Relaxed structures: MgSnSb2

In MgSnSb2, one Mg atom in 10 was replaced by Ca, Cu or In. All runs used one cell of 40 atoms, in which the atoms and the lattice relaxed.

MgSnSb2 (I-42d), relaxed in r2SCAN:
{"group": "I-42d", "cell": {"a": 6.562, "c": 12.919}, "sites": [["Mg", "4a", 0, 0, 0], ["Sb", "8d", 0.2493, 0.25, 0.125], ["Sn", "4b", 0, 0, 0.5]]}

MgSnSb2 (I-42d), relaxed in HISS:
{"group": "I-42d", "cell": {"a": 6.534, "c": 12.806}, "sites": [["Mg", "4a", 0, 0, 0], ["Sb", "8d", 0.2477, 0.25, 0.625], ["Sn", "4b", 0, 0, 0.5]]}

Ca substituting for Mg in MgSnSb2 (I-42d), 1 in 10, relaxed in r2SCAN:
{"group": "I-4", "cell": {"a": 14.787, "c": 12.906}, "sites": [["Ca", "2c", 0, 0.5, 0.25], ["Mg", "2b", 0, 0, 0.5], ["Mg", "8g", 0.1008, 0.2986, 0.9973], ["Mg", "8g", 0.1023, 0.7978, 0.7513], ["Sb", "8g", 0.0462, 0.1497, 0.6274], ["Sb", "8g", 0.0506, 0.6489, 0.8759], ["Sb", "8g", 0.0516, 0.1497, 0.124], ["Sb", "8g", 0.0531, 0.6613, 0.3834], ["Sb", "8g", 0.2479, 0.7503, 0.1265], ["Sn", "2a", 0, 0, 0], ["Sn", "2d", 0, 0.5, 0.75], ["Sn", "8g", 0.0985, 0.8043, 0.2498], ["Sn", "8g", 0.1009, 0.2969, 0.5025]]}

Ca substituting for Mg in MgSnSb2 (I-42d), 1 in 10, relaxed in PBEsol:
{"group": "I-4", "cell": {"a": 14.732, "c": 12.829}, "sites": [["Ca", "2c", 0, 0.5, 0.25], ["Mg", "2b", 0, 0, 0.5], ["Mg", "8g", 0.1005, 0.2988, 0.9978], ["Mg", "8g", 0.1025, 0.7974, 0.7514], ["Sb", "8g", 0.0457, 0.1497, 0.6274], ["Sb", "8g", 0.0506, 0.6489, 0.876], ["Sb", "8g", 0.0518, 0.1497, 0.1241], ["Sb", "8g", 0.0529, 0.6612, 0.3828], ["Sb", "8g", 0.248, 0.7507, 0.1261], ["Sn", "2a", 0, 0, 0], ["Sn", "2d", 0, 0.5, 0.75], ["Sn", "8g", 0.0986, 0.8047, 0.2496], ["Sn", "8g", 0.1009, 0.2969, 0.5025]]}

Ca substituting for Mg in MgSnSb2 (I-42d), 1 in 10, relaxed in HSE06:
{"group": "I-4", "cell": {"a": 14.762, "c": 12.893}, "sites": [["Ca", "2c", 0, 0.5, 0.25], ["Mg", "2b", 0, 0, 0.5], ["Mg", "8g", 0.1009, 0.2983, 0.997], ["Mg", "8g", 0.1022, 0.7978, 0.7512], ["Sb", "8g", 0.0467, 0.1498, 0.6274], ["Sb", "8g", 0.0508, 0.6485, 0.8758], ["Sb", "8g", 0.0512, 0.1495, 0.124], ["Sb", "8g", 0.0531, 0.6617, 0.3838], ["Sb", "8g", 0.2473, 0.75, 0.1266], ["Sn", "2a", 0, 0, 0], ["Sn", "2d", 0, 0.5, 0.75], ["Sn", "8g", 0.0984, 0.8042, 0.2499], ["Sn", "8g", 0.1008, 0.297, 0.5026]]}

Ca substituting for Mg in MgSnSb2 (I-42d), 1 in 10, relaxed in HISS:
{"group": "I-4", "cell": {"a": 14.716, "c": 12.809}, "sites": [["Ca", "2c", 0, 0.5, 0.25], ["Mg", "2b", 0, 0, 0.5], ["Mg", "8g", 0.1008, 0.2983, 0.997], ["Mg", "8g", 0.1022, 0.7978, 0.7511], ["Sb", "8g", 0.0476, 0.1502, 0.6275], ["Sb", "8g", 0.0505, 0.1491, 0.1239], ["Sb", "8g", 0.0512, 0.6477, 0.8758], ["Sb", "8g", 0.0528, 0.6626, 0.384], ["Sb", "8g", 0.2466, 0.7495, 0.1265], ["Sn", "2a", 0, 0, 0], ["Sn", "2d", 0, 0.5, 0.75], ["Sn", "8g", 0.0984, 0.8041, 0.2498], ["Sn", "8g", 0.1008, 0.297, 0.5026]]}

Cu substituting for Mg in MgSnSb2 (I-42d), 1 in 10, relaxed in r2SCAN:
{"group": "I-4", "cell": {"a": 14.579, "c": 12.874}, "sites": [["Cu", "2c", 0, 0.5, 0.25], ["Mg", "2b", 0, 0, 0.5], ["Mg", "8g", 0.0988, 0.8013, 0.7494], ["Mg", "8g", 0.0996, 0.3026, 0.0034], ["Sb", "8g", 0.0471, 0.6364, 0.3639], ["Sb", "8g", 0.049, 0.1509, 0.1258], ["Sb", "8g", 0.0496, 0.6509, 0.8754], ["Sb", "8g", 0.052, 0.1501, 0.6239], ["Sb", "8g", 0.2479, 0.7503, 0.6227], ["Sn", "2a", 0, 0, 0], ["Sn", "2d", 0, 0.5, 0.75], ["Sn", "8g", 0.0967, 0.3023, 0.4968], ["Sn", "8g", 0.1013, 0.7954, 0.2509]]}

Cu substituting for Mg in MgSnSb2 (I-42d), 1 in 10, relaxed in PBEsol:
{"group": "I-4", "cell": {"a": 14.512, "c": 12.815}, "sites": [["Cu", "2c", 0, 0.5, 0.25], ["Mg", "2b", 0, 0, 0.5], ["Mg", "8g", 0.0986, 0.8018, 0.7496], ["Mg", "8g", 0.1001, 0.3028, 0.0031], ["Sb", "8g", 0.0472, 0.635, 0.3632], ["Sb", "8g", 0.0488, 0.1513, 0.1257], ["Sb", "8g", 0.0495, 0.6512, 0.8754], ["Sb", "8g", 0.0522, 0.1501, 0.6238], ["Sb", "8g", 0.2478, 0.7508, 0.6228], ["Sn", "2a", 0, 0, 0], ["Sn", "2d", 0, 0.5, 0.75], ["Sn", "8g", 0.0962, 0.3027, 0.4965], ["Sn", "8g", 0.1015, 0.7948, 0.2512]]}

Cu substituting for Mg in MgSnSb2 (I-42d), 1 in 10, relaxed in HSE06:
{"group": "I-4", "cell": {"a": 14.565, "c": 12.85}, "sites": [["Cu", "2c", 0, 0.5, 0.25], ["Mg", "2b", 0, 0, 0.5], ["Mg", "8g", 0.099, 0.8013, 0.7496], ["Mg", "8g", 0.0998, 0.3028, 0.0032], ["Sb", "8g", 0.0468, 0.638, 0.3647], ["Sb", "8g", 0.0486, 0.1508, 0.1256], ["Sb", "8g", 0.0498, 0.6505, 0.8754], ["Sb", "8g", 0.0522, 0.1503, 0.624], ["Sb", "8g", 0.2486, 0.7504, 0.6231], ["Sn", "2a", 0, 0, 0], ["Sn", "2d", 0, 0.5, 0.75], ["Sn", "8g", 0.0971, 0.302, 0.497], ["Sn", "8g", 0.1011, 0.7957, 0.2511]]}

In substituting for Mg in MgSnSb2 (I-42d), 1 in 10, relaxed in r2SCAN:
{"group": "I-4", "cell": {"a": 14.694, "c": 13.002}, "sites": [["In", "2c", 0, 0.5, 0.25], ["Mg", "2b", 0, 0, 0.5], ["Mg", "8g", 0.098, 0.2976, 0.9993], ["Mg", "8g", 0.099, 0.8006, 0.7486], ["Sb", "8g", 0.0495, 0.6513, 0.8736], ["Sb", "8g", 0.0503, 0.1499, 0.6237], ["Sb", "8g", 0.0511, 0.1492, 0.1256], ["Sb", "8g", 0.0515, 0.6505, 0.377], ["Sb", "8g", 0.2481, 0.7497, 0.6242], ["Sn", "2a", 0, 0, 0], ["Sn", "2d", 0, 0.5, 0.75], ["Sn", "8g", 0.1008, 0.8008, 0.2479], ["Sn", "8g", 0.102, 0.3009, 0.5009]]}

In substituting for Mg in MgSnSb2 (I-42d), 1 in 10, relaxed in PBEsol:
{"group": "I-4", "cell": {"a": 14.635, "c": 12.933}, "sites": [["In", "2c", 0, 0.5, 0.25], ["Mg", "2b", 0, 0, 0.5], ["Mg", "8g", 0.0977, 0.2973, 0.9994], ["Mg", "8g", 0.0986, 0.8007, 0.7483], ["Sb", "8g", 0.0495, 0.6514, 0.8735], ["Sb", "8g", 0.0506, 0.1499, 0.6233], ["Sb", "8g", 0.0511, 0.1491, 0.126], ["Sb", "8g", 0.0517, 0.6502, 0.377], ["Sb", "8g", 0.2479, 0.7496, 0.6243], ["Sn", "2a", 0, 0, 0], ["Sn", "2d", 0, 0.5, 0.75], ["Sn", "8g", 0.1009, 0.8006, 0.248], ["Sn", "8g", 0.1019, 0.3012, 0.5006]]}

In substituting for Mg in MgSnSb2 (I-42d), 1 in 10, relaxed in HSE06:
{"group": "I-4", "cell": {"a": 14.674, "c": 12.984}, "sites": [["In", "2c", 0, 0.5, 0.25], ["Mg", "2b", 0, 0, 0.5], ["Mg", "8g", 0.098, 0.2977, 0.9993], ["Mg", "8g", 0.0989, 0.8006, 0.7487], ["Sb", "8g", 0.0496, 0.6508, 0.8737], ["Sb", "8g", 0.0506, 0.1491, 0.1256], ["Sb", "8g", 0.0508, 0.1501, 0.6237], ["Sb", "8g", 0.0511, 0.6508, 0.3768], ["Sb", "8g", 0.2485, 0.7498, 0.6244], ["Sn", "2a", 0, 0, 0], ["Sn", "2d", 0, 0.5, 0.75], ["Sn", "8g", 0.1008, 0.8007, 0.248], ["Sn", "8g", 0.102, 0.301, 0.5009]]}
